Relaxed structures from a DFT study of the asymmetric 77° grain boundary (-7 1 5)/(0 1 -2) in C54 TiSi2

They can include metastable forms and reference structures, such as a clean host or a free molecule. Learned potentials proposed many of the starting structures, and made any amorphous part.

A form of the boundary (204 Si and 102 Ti atoms), relaxed in r2SCAN:
306
Lattice="9.5689 0 0.0082 -3.4637 13.8684 -0.0134 0.1939 2.2378 32.5045" pbc="T T T"
Si 3.94 6.039 0.12
Ti -0.222 6.422 0.084
Si 1.661 4.7 0.349
Si 6.988 5.003 0.276
Si 4.702 3.664 0.476
Ti -0.718 3.289 0.566
Ti 2.311 2.247 0.722
Si 6.476 1.886 0.764
Si 4.177 0.521 0.949
Si -0.064 0.842 0.916
Si 3.741 13.372 1.136
Ti -1.643 13.016 1.192
Si 5.526 11.624 1.378
Ti 1.35 11.974 1.365
Si -1.011 10.571 1.545
Si 3.246 10.264 1.565
Si 6.281 9.25 1.717
Ti 0.863 8.856 1.829
Si -1.514 7.464 2.015
Ti 3.889 7.809 1.953
Si 5.786 6.068 2.172
Si 1.521 6.404 2.171
Ti 3.428 4.704 2.423
Si -0.772 5.096 2.395
Si 0.979 3.304 2.629
Ti 6.435 3.646 2.622
Si 4.129 2.234 2.72
Si 8.319 1.906 2.83
Si 1.76 0.91 3.034
Ti 5.946 0.532 3.11
Si 0.082 13.031 3.333
Ti 5.489 13.353 3.272
Si 3.089 11.943 3.413
Si -2.179 11.67 3.467
Ti 4.973 10.266 3.672
Si 0.809 10.647 3.66
Ti -1.561 9.22 3.84
Si 5.663 7.803 3.873
Si 2.58 8.872 3.881
Si 3.383 6.54 4.227
Si 0.302 7.487 4.159
Si 2.831 3.249 4.445
Ti 7.549 6.149 4.428
Ti 0.999 5.086 4.491
Si 8.157 3.636 4.592
Si 5.141 4.712 4.557
Si 5.897 2.305 4.935
Ti 0.48 1.906 4.984
Si 7.649 0.535 5.215
Ti 3.479 0.885 5.284
Si 1.924 13.017 5.384
Si -2.267 13.349 5.378
Si 6.699 10.475 5.645
Si 4.839 11.997 5.553
Ti -0.446 11.584 5.716
Si 4.451 8.802 5.8
Ti 2.58 10.566 5.771
Si 0.325 9.195 5.869
Si 6.968 8.131 5.985
Si 2.931 5.031 6.21
Ti 2.18 7.527 6.337
Si 0.1 3.865 6.533
Ti 5.088 6.408 6.506
Si 7.129 4.751 6.583
Si 2.297 2.716 6.712
Si -0.096 6.231 6.674
Ti 4.754 3.356 6.927
Ti 7.647 2.246 7.155
Si 5.914 14.152 7.207
Si 5.256 0.782 7.289
Si -1.434 9.644 7.559
Ti 3.72 12.928 7.606
Si -0.621 13.343 7.552
Si 1.464 11.841 7.679
Si 4.071 10.229 7.795
Ti 6.575 11.783 7.889
Ti 7.478 7.088 8.162
Si 0.556 2.279 8.273
Si 1.468 9.418 8.302
Si 3.199 6.226 8.388
Ti 3.093 1.677 8.765
Ti -0.694 4.491 8.817
Si 6.345 4.639 8.754
Si 5.907 9.159 8.767
Ti 0.874 6.881 9.098
Si 5.608 2.261 9.165
Ti -0.385 11.316 9.202
Si 1.777 4.443 9.358
Si 5.222 6.698 9.402
Si 7.598 1.021 9.513
Si -1.989 13.492 9.616
Si -0.836 8.748 9.748
Si 3.661 11.409 9.746
Ti 1.879 13.318 9.888
Ti 3.327 8.715 10.039
Ti 4.297 4.143 10.141
Si 6.831 10.832 10.36
Si 7.96 6.177 10.502
Si 0.029 2.634 10.583
Si 1.533 10.641 10.682
Si 2.706 6.256 10.859
Si 3.933 1.488 10.971
Ti 7.281 3.558 11.038
Ti 5.174 12.943 10.952
Ti 6.341 8.213 11.073
Si 0.905 8.073 11.363
Si -0.303 12.677 11.362
Si 2.179 3.329 11.495
Si 5.732 5.636 11.664
Si 4.623 10.257 11.655
Si 6.824 0.888 11.768
Ti 1.46 0.85 11.911
Ti 0.394 5.372 11.864
Ti -0.823 10.064 11.955
Si 3.952 7.702 12.342
Si 2.718 12.233 12.284
Si 5.039 3.039 12.411
Si -1.345 7.452 12.604
Si -2.575 12.099 12.569
Si 9.134 2.903 12.809
Ti 2.193 9.635 12.927
Ti 3.351 5.019 12.97
Ti 1.037 14.204 12.996
Si 5.227 14.097 13.232
Si 7.48 4.863 13.287
Si 6.364 9.471 13.283
Si 1.614 7.007 13.527
Si 0.451 11.628 13.53
Si 2.739 2.327 13.631
Ti 6.903 2.243 13.915
Ti 5.792 6.876 13.898
Ti 4.621 11.501 13.868
Si 0.965 4.397 14.203
Si -0.209 9.016 14.205
Si -1.392 13.631 14.199
Si 4.043 8.904 14.521
Si 2.938 13.5 14.501
Si 5.201 4.292 14.551
Ti -0.773 6.401 14.843
Ti -1.943 11.039 14.815
Ti 0.365 1.776 14.862
Si 4.557 1.635 15.185
Si 3.38 6.257 15.183
Si 2.227 10.877 15.151
Si 5.908 13.042 15.433
Si 8.222 3.813 15.463
Si 7.065 8.429 15.452
Ti 2.811 3.652 15.792
Ti 1.654 8.265 15.77
Ti 0.504 12.891 15.753
Si 7.541 1.171 16.126
Si 6.408 5.81 16.134
Si 5.24 10.423 16.105
Si 1.087 5.658 16.401
Si -0.081 10.271 16.372
Si -1.214 14.91 16.38
Ti 4.673 7.817 16.736
Ti 3.516 12.43 16.714
Ti 5.823 3.191 16.753
Si -1.895 12.269 17.043
Si 0.419 3.04 17.073
Si -0.738 7.653 17.054
Si 2.947 9.825 17.323
Si 1.77 14.446 17.321
Si 4.1 5.204 17.355
Ti 5.962 14.305 17.644
Ti 8.27 5.043 17.691
Ti 7.1 9.681 17.663
Si 3.389 2.582 18.006
Si 2.284 7.178 17.985
Si 1.126 11.79 17.955
Si 7.719 2.451 18.307
Si 6.536 7.065 18.301
Si 5.362 11.685 18.303
Ti 1.706 4.581 18.638
Ti 0.535 9.206 18.608
Ti -0.576 13.839 18.591
Si 3.588 13.755 18.875
Si 5.876 4.453 18.976
Si 4.713 9.074 18.979
Si -0.037 6.611 19.223
Si -1.153 11.219 19.219
Si 1.1 1.985 19.274
Ti 5.29 1.878 19.51
Ti 2.976 11.063 19.536
Ti 4.134 6.446 19.579
Si -2.807 13.179 19.697
Si 8.902 3.982 19.937
Si 7.672 8.63 19.903
Si 1.288 13.042 20.095
Si 3.609 3.849 20.222
Si 2.375 8.379 20.164
Ti 7.15 6.018 20.551
Ti 5.933 10.709 20.642
Ti 4.867 15.232 20.595
Si -0.497 15.194 20.738
Si 0.595 10.445 20.842
Si 1.704 5.825 20.851
Si 4.148 12.753 21.011
Si 6.63 3.405 21.144
Si 5.422 8.008 21.143
Ti -0.014 7.869 21.433
Ti -0.954 12.524 21.468
Si 2.394 14.594 21.535
Ti 1.153 3.139 21.555
Si 3.621 9.826 21.647
Si 4.794 5.44 21.824
Si 6.298 13.448 21.923
Si -1.633 9.905 22.004
Si -0.504 5.249 22.146
Ti 2.03 11.939 22.365
Ti 3 7.367 22.467
Ti 4.448 2.763 22.618
Si 2.666 4.673 22.76
Si 7.163 7.333 22.758
Si 8.316 2.59 22.89
Si -1.271 15.06 22.993
Si 1.105 9.383 23.105
Si 4.55 11.638 23.148
Ti 6.712 4.766 23.304
Si 0.719 13.82 23.341
Ti 5.453 9.201 23.408
Si 0.42 6.923 23.739
Ti 7.021 11.591 23.689
Ti 3.234 14.405 23.741
Si -0.018 11.443 23.752
Si 3.128 9.856 24.118
Si 4.859 6.663 24.204
Si 5.771 13.802 24.233
Ti -1.151 8.994 24.344
Ti -0.248 4.298 24.617
Si 2.256 5.853 24.711
Si 4.863 4.24 24.827
Ti 2.607 3.154 24.9
Si 7.761 6.438 24.947
Si 6.948 2.739 24.954
Si 1.071 15.299 25.217
Si 0.413 1.93 25.299
Ti -1.32 13.836 25.351
Ti 1.573 12.726 25.579
Si 6.423 9.851 25.832
Si 4.03 13.366 25.794
Si -0.802 11.33 25.923
Ti 1.239 9.674 26
Si 6.227 12.217 25.974
Ti 4.147 8.554 26.169
Si 3.396 11.051 26.296
Si -0.641 7.95 26.522
Si 6.002 6.887 26.637
Ti 3.747 5.516 26.735
Si 1.876 7.28 26.706
Ti 6.773 4.498 26.79
Si -0.372 5.607 26.861
Si 1.488 4.085 26.953
Si 8.594 2.732 27.128
Si 4.403 3.065 27.122
Ti 2.848 15.197 27.222
Si -1.322 15.547 27.291
Ti 5.847 14.176 27.522
Si 0.43 13.777 27.571
Si 1.186 11.37 27.949
Si -1.83 12.446 27.914
Ti 5.328 10.995 28.015
Ti -1.222 9.933 28.078
Si 3.496 12.833 28.061
Si 6.025 8.595 28.347
Si 2.944 9.542 28.279
Si 3.747 7.21 28.625
Si 0.664 8.278 28.633
Ti 7.888 6.861 28.666
Si 5.518 5.435 28.846
Ti 1.354 5.816 28.834
Si 8.506 4.412 29.039
Si 3.238 4.138 29.093
Ti 0.838 2.728 29.234
Si 6.245 3.051 29.173
Ti 0.381 15.55 29.396
Si 4.567 15.172 29.472
Si -1.992 14.175 29.676
Si 2.198 13.848 29.786
Ti -0.108 12.435 29.884
Si 5.348 12.777 29.877
Si 7.099 10.986 30.111
Ti 2.899 11.378 30.083
Si 4.806 9.677 30.335
Si 0.541 10.014 30.334
Si 7.841 8.618 30.491
Ti 2.438 8.273 30.553
Ti 5.464 7.226 30.677
Si 0.046 6.832 30.789
Si 3.081 5.818 30.941
Si 7.338 5.511 30.961
Ti 4.977 4.107 31.141
Si 0.801 4.457 31.128
Ti 7.97 3.066 31.314
Si 2.586 2.709 31.37
Si 6.391 15.24 31.59
Si 2.15 15.561 31.557
Si -0.149 14.195 31.742
Ti 4.016 13.835 31.784
Ti 7.045 12.793 31.94
Si 1.625 12.417 32.03
Si -0.661 11.079 32.23
Si 4.666 11.382 32.157
Ti 6.549 9.66 32.422
Si 2.387 10.043 32.386

A form of the boundary (200 Si and 100 Ti atoms), relaxed in r2SCAN:
300
Lattice="9.5689 0 0.0059 -3.4637 13.8684 -0.0051 0.2744 2.4512 32.009" pbc="T T T"
Si 3.935 6.032 0.135
Ti -0.215 6.422 0.097
Si 6.996 5.01 0.291
Si 1.657 4.692 0.37
Si 4.698 3.653 0.518
Ti -0.714 3.291 0.587
Ti 2.314 2.246 0.736
Si 6.487 1.893 0.783
Si -0.071 0.842 0.934
Si 4.196 0.54 0.97
Si 3.743 13.379 1.126
Ti -1.641 13.018 1.18
Ti 1.351 11.973 1.338
Si 5.532 11.628 1.363
Si 3.236 10.254 1.54
Si -1.008 10.572 1.521
Si 6.283 9.245 1.693
Ti 0.857 8.842 1.813
Ti 3.888 7.806 1.944
Si -1.525 7.438 2.011
Si 5.763 6.046 2.183
Si 1.533 6.394 2.177
Si -0.779 5.071 2.433
Ti 3.424 4.687 2.477
Ti 6.44 3.649 2.633
Si 1.032 3.3 2.676
Si 4.091 2.244 2.8
Si 8.339 1.961 2.906
Si 1.769 0.918 3.041
Ti 5.961 0.559 3.104
Si 0.087 13.029 3.307
Ti 5.502 13.375 3.253
Si -2.162 11.683 3.441
Si 3.105 11.96 3.368
Ti 4.965 10.259 3.634
Si 0.816 10.647 3.62
Si 5.66 7.802 3.832
Ti -1.563 9.204 3.809
Si 2.567 8.842 3.86
Si 0.295 7.467 4.13
Si 3.385 6.504 4.257
Ti 7.538 6.138 4.435
Si 5.194 4.721 4.636
Ti 0.966 5.051 4.55
Si 2.86 3.261 4.676
Si 8.17 3.618 4.743
Ti 0.53 1.903 5.044
Si 5.941 2.343 4.966
Si 7.708 0.599 5.22
Ti 3.5 0.858 5.25
Si 1.973 13.019 5.311
Si -2.333 13.322 5.404
Si 4.86 12.034 5.476
Si 6.689 10.493 5.564
Ti 2.597 10.578 5.71
Ti -0.441 11.614 5.668
Si 4.414 8.784 5.758
Si 0.333 9.223 5.789
Si 6.903 8.132 5.93
Si 2.775 5.009 6.332
Ti 2.167 7.531 6.31
Si -0.152 6.278 6.492
Ti 5.057 6.406 6.566
Si 0.37 3.783 6.748
Ti 4.571 3.282 6.868
Ti 7.659 2.414 7.107
Si 5.352 0.808 7.161
Si 2.083 1.829 7.205
Si -1.409 9.737 7.439
Si 6.003 14.398 7.4
Ti 3.794 12.989 7.507
Si -0.433 13.457 7.502
Si 1.539 11.881 7.607
Si 4.155 10.347 7.652
Ti 6.591 11.875 7.745
Si 6.392 4.659 8.111
Ti 7.551 7.187 8.074
Si 1.482 9.484 8.183
Si 2.413 3.776 8.425
Si 3.181 6.358 8.37
Si -0.838 4.727 8.625
Si 5.947 9.264 8.635
Ti 0.8 6.983 8.927
Si 5.577 2.258 9.025
Ti -0.393 11.467 9.05
Si 7.724 1.122 9.302
Si 5.292 6.772 9.273
Si -2.048 13.654 9.446
Ti 0.385 2.392 9.499
Si -0.81 8.888 9.606
Si 3.681 11.473 9.602
Ti 1.957 13.434 9.734
Ti 4.435 4.294 9.884
Ti 3.37 8.82 9.86
Si 6.85 10.967 10.206
Si 7.984 6.333 10.39
Si 1.545 10.749 10.497
Si 3.835 1.702 10.609
Ti 7.347 3.646 10.601
Si 2.604 6.249 10.619
Ti 5.178 13.039 10.765
Ti 6.356 8.338 10.899
Si 2.125 3.494 11.042
Si 0.963 8.196 11.165
Si -0.281 12.824 11.167
Si 6.853 1.036 11.538
Si 5.746 5.716 11.46
Si 4.654 10.349 11.486
Ti 1.508 0.934 11.744
Ti 0.385 5.526 11.685
Ti -0.788 10.2 11.773
Si -0.236 2.893 12.148
Si 5.1 3.11 12.119
Si 3.946 7.742 12.1
Si 2.754 12.357 12.081
Si -1.328 7.625 12.425
Si -2.554 12.227 12.369
Ti 3.363 5.092 12.676
Ti 2.221 9.75 12.731
Ti 1.065 14.362 12.701
Si 7.577 4.894 12.978
Si 5.252 14.223 12.999
Si 6.402 9.6 13.089
Si 2.786 2.511 13.296
Si 1.63 7.113 13.319
Si 0.486 11.768 13.324
Ti 5.836 6.985 13.648
Ti 6.975 2.363 13.651
Ti 4.65 11.626 13.665
Si 0.952 4.455 13.908
Si -0.162 9.157 14.007
Si -1.327 13.763 13.969
Si 5.244 4.385 14.258
Si 4.09 9.017 14.276
Si 2.943 13.636 14.275
Ti 0.409 1.919 14.536
Ti -0.749 6.498 14.577
Ti -1.908 11.164 14.606
Si 4.566 1.747 14.924
Si 3.421 6.359 14.904
Si 2.265 11.01 14.936
Si 8.272 3.908 15.183
Si 7.085 8.541 15.231
Si 5.941 13.188 15.21
Ti 2.841 3.761 15.516
Ti 1.705 8.392 15.533
Ti 0.535 13.016 15.54
Si 7.604 1.288 15.878
Si 6.443 5.897 15.85
Si 5.27 10.55 15.894
Si 1.129 5.763 16.116
Si -1.204 15.025 16.132
Si -0.044 10.415 16.159
Ti 5.864 3.297 16.469
Ti 4.694 7.921 16.476
Ti 3.558 12.551 16.493
Si 0.459 3.125 16.799
Si -0.686 7.772 16.778
Si -1.873 12.405 16.826
Si 4.134 5.303 17.073
Si 2.979 9.954 17.106
Si 1.833 14.566 17.085
Ti 8.307 5.149 17.403
Ti 7.148 9.815 17.432
Ti 5.991 14.394 17.474
Si 3.456 2.677 17.734
Si 2.309 7.295 17.733
Si 1.156 11.928 17.752
Si 7.726 2.55 18.04
Si 6.562 7.156 18.003
Si 5.447 11.858 18.101
Ti 1.749 4.687 18.345
Ti 0.563 9.328 18.361
Ti -0.576 13.95 18.359
Si 5.914 4.545 18.685
Si 4.77 9.199 18.69
Si 3.613 13.802 18.714
Si -0.003 6.713 18.921
Si 1.148 2.09 19.011
Si -1.177 11.419 19.032
Ti 5.334 1.951 19.309
Ti 4.178 6.563 19.278
Ti 3.037 11.221 19.333
Si 8.953 4.086 19.64
Si 7.727 8.688 19.584
Si 3.645 3.956 19.929
Si 2.453 8.571 19.909
Si 1.3 13.203 19.891
Si 6.636 13.42 19.861
Ti 7.187 6.112 20.236
Ti 6.014 10.787 20.325
Ti 4.891 15.379 20.266
Si 1.745 5.964 20.523
Si 0.653 10.597 20.549
Si -0.453 15.277 20.472
Si 6.68 3.489 20.842
Si 5.436 8.117 20.844
Si 4.274 12.819 20.967
Ti 0.043 7.975 21.11
Ti 1.221 3.274 21.244
Si 3.795 10.064 21.39
Ti -0.948 12.667 21.409
Si 2.564 14.611 21.4
Si 4.855 5.564 21.512
Si -1.585 9.98 21.619
Si -0.45 5.346 21.804
Ti 3.029 7.493 22.149
Ti 1.964 12.018 22.126
Ti 4.442 2.879 22.275
Si 2.718 4.839 22.407
Si 7.21 7.425 22.404
Ti 6.014 13.921 22.511
Si 8.447 2.659 22.563
Si 1.108 9.541 22.737
Si -1.325 15.191 22.707
Ti 6.792 4.846 22.96
Si 0.822 14.055 22.984
Ti 5.6 9.329 23.082
Si 0.452 7.049 23.375
Si 7.238 11.585 23.384
Si 3.218 9.955 23.639
Si 3.987 12.537 23.584
Si 4.918 6.829 23.826
Ti -1.152 9.126 23.935
Si 0.007 11.654 23.899
Ti -0.192 4.438 24.264
Si 4.86 4.431 24.402
Si 2.244 5.966 24.357
Si 6.832 2.856 24.507
Ti 2.606 3.324 24.502
Si 0.397 1.915 24.609
Si 7.809 6.576 24.571
Si 4.316 14.484 24.805
Si 1.047 15.505 24.848
Ti -1.26 13.899 24.903
Ti 1.828 13.031 25.142
Si 6.029 12.529 25.261
Ti 1.342 9.907 25.443
Si 6.552 10.035 25.517
Ti 4.232 8.781 25.699
Si 3.624 11.304 25.677
Si -0.504 8.181 26.079
Si 6.066 7.09 26.22
Ti 6.841 4.699 26.341
Ti 3.803 5.735 26.299
Si 1.986 7.529 26.251
Si -0.29 5.819 26.445
Si 1.539 4.279 26.533
Si 8.732 2.991 26.605
Si 4.427 3.294 26.699
Ti 2.899 15.454 26.759
Si -1.309 15.714 26.789
Si 0.458 13.97 27.043
Ti 5.869 14.41 26.966
Si -1.771 12.695 27.266
Si 3.54 13.052 27.334
Si 1.205 11.592 27.374
Ti 5.433 11.262 27.459
Ti -1.138 10.175 27.574
Si 3.015 9.809 27.752
Si 6.105 8.846 27.879
Si 3.832 7.47 28.149
Ti 7.962 7.109 28.201
Si 0.739 8.511 28.178
Si 5.583 5.666 28.389
Ti 1.435 6.054 28.375
Si 3.294 4.352 28.641
Si 8.561 4.63 28.568
Si 6.312 3.284 28.702
Ti 0.897 2.938 28.756
Ti 0.438 15.753 28.905
Si 4.631 15.394 28.968
Si -1.94 14.352 29.103
Si 2.309 14.069 29.209
Si 5.367 13.013 29.333
Ti -0.041 12.664 29.377
Ti 2.976 11.626 29.532
Si 7.179 11.241 29.577
Si 4.866 9.919 29.833
Si 0.636 10.267 29.826
Si 7.925 8.875 29.998
Ti 2.512 8.506 30.066
Ti 5.542 7.471 30.197
Si 0.116 7.068 30.316
Si 7.408 5.74 30.488
Si 3.163 6.059 30.469
Si 0.867 4.684 30.646
Ti 5.048 4.34 30.672
Ti 8.04 3.295 30.83
Si 2.656 2.933 30.883
Si 2.204 15.772 31.039
Si 6.47 15.471 31.076
Si -0.088 14.42 31.227
Ti 4.086 14.066 31.273
Ti 7.113 13.022 31.423
Si 1.701 12.66 31.492
Si 4.743 11.62 31.639
Si -0.597 11.303 31.719
Ti 6.614 9.89 31.913
Si 2.464 10.28 31.875

A form of the boundary (188 Si and 94 Ti atoms), relaxed in r2SCAN:
282
Lattice="9.5689 0 0.0027 -3.4637 13.8684 -0.0067 -4.231 -3.5723 30.2724" pbc="T T T"
Si 2.207 12.971 0.129
Ti -1.945 13.358 0.094
Si 5.265 11.939 0.29
Si -0.074 11.629 0.37
Si 2.957 10.596 0.518
Ti -2.441 10.226 0.583
Ti 0.579 9.187 0.736
Si 4.745 8.826 0.773
Si -1.794 7.782 0.924
Si 2.467 7.48 0.973
Si 5.471 6.442 1.118
Ti 0.089 6.084 1.184
Ti 3.089 5.032 1.335
Si 7.26 4.693 1.368
Si 4.971 3.317 1.544
Si 0.721 3.637 1.526
Si 8.012 2.314 1.696
Ti 2.591 1.911 1.813
Ti 5.617 0.867 1.95
Si 0.211 0.519 2.008
Si 4.028 12.983 2.175
Si -0.196 13.337 2.184
Si -2.489 12.016 2.416
Ti 1.676 11.618 2.483
Ti 4.721 10.588 2.631
Si -0.698 10.229 2.688
Si 6.587 8.858 2.845
Si 2.348 9.182 2.835
Si 0.043 7.843 3.043
Ti 4.22 7.474 3.095
Si 1.828 6.086 3.297
Ti 7.234 6.442 3.255
Si -0.434 4.758 3.448
Si 4.838 5.017 3.377
Ti 6.699 3.325 3.646
Si 2.544 3.711 3.628
Si 7.387 0.871 3.834
Ti 0.166 2.293 3.809
Si 4.303 1.918 3.866
Si 2.025 0.536 4.151
Si 5.11 -0.449 4.285
Ti -3.76 13.098 4.407
Si 3.433 11.634 4.576
Ti -0.716 11.989 4.551
Si -3.087 10.572 4.656
Si 1.114 10.145 4.802
Si 4.199 9.246 4.919
Ti -1.246 8.828 4.998
Si 5.955 7.488 5.212
Ti 1.802 7.771 5.21
Si 3.688 6.075 5.325
Si -0.537 6.445 5.442
Si 6.568 5.083 5.495
Si -1.135 3.592 5.58
Ti 4.306 3.64 5.733
Ti 1.293 4.681 5.692
Si 6.136 1.852 5.772
Si 2.042 2.286 5.809
Si -0.941 1.237 5.923
Ti 3.881 0.605 6.298
Si 1.086 11.918 6.425
Ti 6.798 -0.552 6.548
Si 5.467 11.737 6.528
Si 1.599 -0.767 6.621
Si -1.332 10.695 6.731
Ti 2.976 10.256 6.863
Ti 5.968 9.26 7.082
Si 3.582 7.761 7.181
Si -1.78 7.436 7.324
Si 0.304 2.783 7.473
Ti 5.51 6.058 7.53
Si 1.224 6.63 7.505
Si 3.21 5.004 7.61
Si 5.836 3.403 7.695
Ti -1.273 4.945 7.786
Ti -0.381 0.228 8.077
Si 3.147 2.582 8.194
Si 4.875 -0.478 8.381
Si 4.556 11.601 8.607
Si -1.935 2.326 8.667
Si 0.04 11.343 8.833
Ti -2.469 11.532 8.753
Ti 2.507 0.048 8.994
Ti 1.291 4.525 9.076
Si 3.679 9.134 9.108
Si 6.938 -0.13 9.317
Si 5.837 8.01 9.336
Si -0.295 6.787 9.426
Si 5.329 4.541 9.638
Si 0.816 1.928 9.671
Ti 3.589 6.469 9.792
Ti 5.008 1.884 9.927
Ti 2.466 11.19 9.914
Si -1.055 4.025 10.243
Si -1.782 9.403 10.18
Si 0.068 -0.67 10.401
Si 3.192 3.812 10.552
Si 1.886 8.566 10.603
Si 4.296 -0.624 10.718
Ti -2.74 6.095 10.824
Ti -4.072 10.541 10.818
Ti -1.563 1.388 10.961
Si 2.576 1.266 11.24
Si 1.344 5.876 11.211
Si 0.285 10.412 11.18
Si 7.356 -1.238 11.524
Si 6.302 3.42 11.532
Si 5.025 7.919 11.599
Ti 0.848 3.26 11.833
Ti -0.382 7.896 11.771
Ti -1.431 12.471 11.793
Si 4.381 5.405 12.133
Si 5.608 0.838 12.183
Si 3.177 10.005 12.16
Si -0.915 5.286 12.433
Si 0.32 0.646 12.462
Si -2.146 9.924 12.482
Ti 2.677 7.421 12.743
Ti 3.859 2.818 12.792
Ti 1.513 12.035 12.781
Si -1.533 2.663 13.148
Si -2.701 7.267 13.079
Si -3.864 11.879 13.087
Si 3.263 0.193 13.4
Si 2.113 4.835 13.382
Si 0.929 9.427 13.386
Ti -2.104 0.051 13.727
Ti -3.295 4.68 13.719
Ti -4.472 9.292 13.71
Si 0.287 6.826 14.028
Si -0.867 11.427 14.048
Si 1.461 2.209 14.073
Si 4.548 6.68 14.324
Si 3.395 11.317 14.322
Si 5.715 2.076 14.358
Ti 0.88 -0.423 14.667
Ti -0.264 4.223 14.663
Ti -1.448 8.831 14.654
Si 5.048 -0.566 15
Si 3.883 4.068 15.001
Si 2.715 8.672 14.972
Si -0.832 1.612 15.3
Si -2 6.215 15.271
Si -3.165 10.849 15.272
Ti 3.331 1.452 15.618
Ti 2.147 6.06 15.609
Ti 1.003 10.706 15.605
Si -2.665 3.604 15.948
Si -3.832 8.208 15.914
Si -1.512 -1.033 15.95
Si 2.75 -1.143 16.224
Si 1.596 3.457 16.245
Si 0.422 8.075 16.199
Ti 3.987 10.232 16.545
Ti 6.355 0.991 16.562
Ti 5.178 5.604 16.553
Si 0.954 0.856 16.886
Si -0.23 5.449 16.89
Si -1.38 10.09 16.872
Si 3.416 7.621 17.124
Si 5.747 -1.595 17.185
Si 4.584 3.017 17.193
Ti 0.37 -1.752 17.491
Ti -0.794 2.863 17.529
Ti -1.977 7.465 17.48
Si 4.029 0.359 17.791
Si 2.798 4.997 17.839
Si 1.563 9.637 17.81
Si -1.294 0.279 18.112
Si -2.498 4.879 18.139
Si -3.725 9.446 18.089
Ti 1.035 7.024 18.439
Ti 2.265 2.387 18.501
Ti -0.15 11.681 18.473
Si -3.142 2.365 18.674
Si -4.419 6.863 18.74
Si -5.474 11.522 18.748
Si -0.693 9.018 19.032
Si 1.597 -0.128 19.092
Si 0.539 4.408 19.061
Ti 3.446 8.896 19.311
Ti 4.622 4.189 19.448
Ti 5.955 -0.257 19.454
Si -2.414 10.907 19.554
Si -0.003 1.718 19.669
Si -1.31 6.472 19.72
Si 1.815 10.954 19.871
Si 2.938 6.259 20.029
Si 3.664 0.881 20.093
Ti -3.125 8.4 20.345
Ti -0.583 -0.906 20.358
Ti -1.706 3.815 20.48
Si -3.447 5.743 20.634
Si 1.066 8.356 20.601
Si 2.178 3.497 20.847
Si -3.954 2.274 20.936
Si -5.056 10.413 20.956
Si -1.797 1.149 21.164
Ti 0.591 5.758 21.197
Ti -0.624 10.235 21.278
Si 1.843 -1.059 21.439
Ti 4.352 -1.248 21.519
Si 3.818 7.957 21.606
Si -2.673 -1.317 21.665
Si -2.992 10.762 21.891
Si -1.265 7.701 22.079
Ti 2.264 10.056 22.195
Ti 3.156 5.339 22.486
Si -3.953 6.881 22.577
Ti -3.627 4.226 22.742
Si -1.327 5.279 22.662
Si 0.658 3.654 22.767
Si 1.579 7.5 22.799
Si 3.662 2.848 22.948
Si -1.699 2.523 23.092
Ti -4.085 1.024 23.191
Ti -1.093 0.028 23.409
Si 3.214 -0.411 23.541
Si -3.584 -1.454 23.744
Ti -4.916 10.836 23.724
Si 0.283 11.05 23.651
Si 0.797 -1.634 23.847
Ti -1.998 9.678 23.974
Si 2.823 9.046 24.35
Ti -2.423 6.643 24.539
Si -0.159 7.998 24.463
Si -4.253 8.431 24.501
Ti 0.59 5.603 24.58
Si 3.018 6.692 24.692
Si 2.419 3.838 24.83
Si -4.685 5.201 24.777
Si -1.806 4.209 24.947
Ti 0.081 2.512 25.063
Si -4.072 2.795 25.06
Ti 3.129 1.455 25.274
Si -2.317 1.037 25.353
Si 0.769 0.139 25.47
Si 4.97 -0.289 25.616
Ti 2.599 -1.705 25.721
Si -1.55 -1.35 25.696
Ti 5.642 -2.814 25.865
Si -3.227 10.732 25.987
Si -0.143 9.748 26.121
Si -2.421 8.366 26.406
Si -5.504 9.412 26.439
Ti 1.716 7.991 26.463
Si -0.662 6.573 26.644
Ti -4.816 6.958 26.626
Si 2.317 5.526 26.825
Si -2.956 5.267 26.896
Ti -5.351 3.842 27.018
Si 0.055 4.198 26.975
Si 1.84 2.44 27.229
Ti -2.337 2.81 27.177
Si -0.465 1.102 27.437
Si -4.704 1.425 27.427
Ti -2.838 -0.305 27.641
Si 2.58 0.054 27.584
Ti 0.207 -1.334 27.789
Si 4.371 -1.732 27.856
Si 2.078 -3.054 28.088
Si -2.146 -2.699 28.097
Ti -3.734 9.417 28.322
Si 1.671 9.765 28.264
Ti -0.708 8.373 28.459
Si -6.129 7.969 28.576
Si 1.162 6.647 28.746
Si -3.089 6.967 28.728
Ti -1.206 5.251 28.937
Si -5.377 5.591 28.904
Ti 1.794 4.199 29.088
Si -3.589 3.842 29.154
Si 3.677 2.501 29.349
Si -0.584 2.804 29.299
Ti 1.304 1.096 29.536
Si -2.862 1.458 29.499
Ti 4.323 0.058 29.689
Si -1.075 -0.312 29.754
Si 1.957 -1.346 29.902
Si -3.382 -1.655 29.982
Si -0.324 -2.687 30.143
Ti 3.828 -3.075 30.178
